Relaxed point defects in Gd2W4O15 (P21/c)

Each is one defect in a periodic cell, named by the atoms that it adds and removes. Nearby atoms may have rearranged, and its site needn't be the most stable one. Unless it was free, the lattice is the bulk crystal's, which may come from another functional.

One interstitial O atom (Gd8O61W16), relaxed in r2SCAN with the lattice free:
85
Lattice="-3.8727 -0.011 -10.329 0.9663 -9.7269 20.6629 0.939 9.7894 20.6925" pbc="T T T"
O -2.046 -0.486 -1.826
O -3.005 -3.591 -1.118
W -2.893 2.488 0.109
O -2.826 -1.603 0.987
O -2.025 1.314 1.17
Gd -2.765 -0.216 2.864
O -0.466 0.321 3.024
W -1.763 -3.918 3.581
O -1.757 -2.16 3.636
O -3.154 1.511 4.358
O 0.189 -1.479 5.997
O -1.14 2.178 6.605
W -1.105 3.935 6.674
O -2.477 -0.263 7.318
Gd -0.161 0.257 7.457
O -1.91 5.539 7.55
O -1.891 -5.157 8.194
O -1.816 4.344 8.445
O -0.918 -1.256 9.158
O -0.107 1.663 9.313
W -0.041 -2.441 10.204
O -2.876 -9.638 10.324
O -1.212 -3.323 11.191
O -1.235 6.356 11.164
O 0.046 3.625 11.422
W -2.573 -8.738 11.94
O -2.622 -6.982 11.878
W -2.597 0.955 11.941
O -2.598 2.713 11.905
O -0.893 0.575 12.176
Gd -1.584 -5.064 12.635
Gd -1.608 4.657 12.668
O 0.401 5.452 13.624
O 0.406 -4.276 13.66
O -2.371 -3.548 14.329
O -2.373 6.211 14.345
O -0.548 -1.25 14.409
O -0.593 8.535 14.435
O -1.441 -6.491 14.465
O -1.491 3.303 14.561
W -1.504 -2.365 15.385
W -1.545 7.413 15.409
W -0.403 -7.351 15.611
W -0.426 2.435 15.678
O -0.439 -3.225 16.509
O -1.386 -8.464 16.565
O -1.387 1.318 16.646
O -0.488 6.575 16.552
O 0.437 -6.164 16.684
O 0.46 3.611 16.742
O -2.321 -5.457 17.274
O -2.328 4.334 17.38
Gd -0.32 -4.615 18.362
Gd -0.339 5.18 18.404
O -1.083 -0.576 18.842
W 0.628 -0.922 19.085
W 0.582 8.885 19.147
O 0.662 -2.681 19.152
O 0.504 7.148 19.361
O -2.006 -3.575 19.557
O -0.743 -6.351 19.8
O -0.727 3.426 19.866
O 0.94 0.037 20.671
W -1.908 2.523 20.821
O -1.912 -1.618 21.708
O -1.045 1.34 21.882
O -0.016 -4.436 22.711
O -0.044 5.202 22.84
Gd -1.809 -0.213 23.56
O 0.503 0.285 23.702
W -0.801 -3.909 24.196
O -0.835 -2.158 24.395
O -2.141 1.523 25.035
O -0.406 -5.081 25.623
O -0.496 4.927 25.869
O 1.198 -1.448 26.678
O -0.176 2.216 27.384
W -0.159 3.974 27.454
O -1.509 -0.303 28.012
Gd 0.795 0.261 28.164
O 0.034 -1.26 29.865
O 0.915 1.669 30.015
W 0.914 -2.457 30.884
O 1.001 3.661 32.11
O 0.069 0.689 32.894
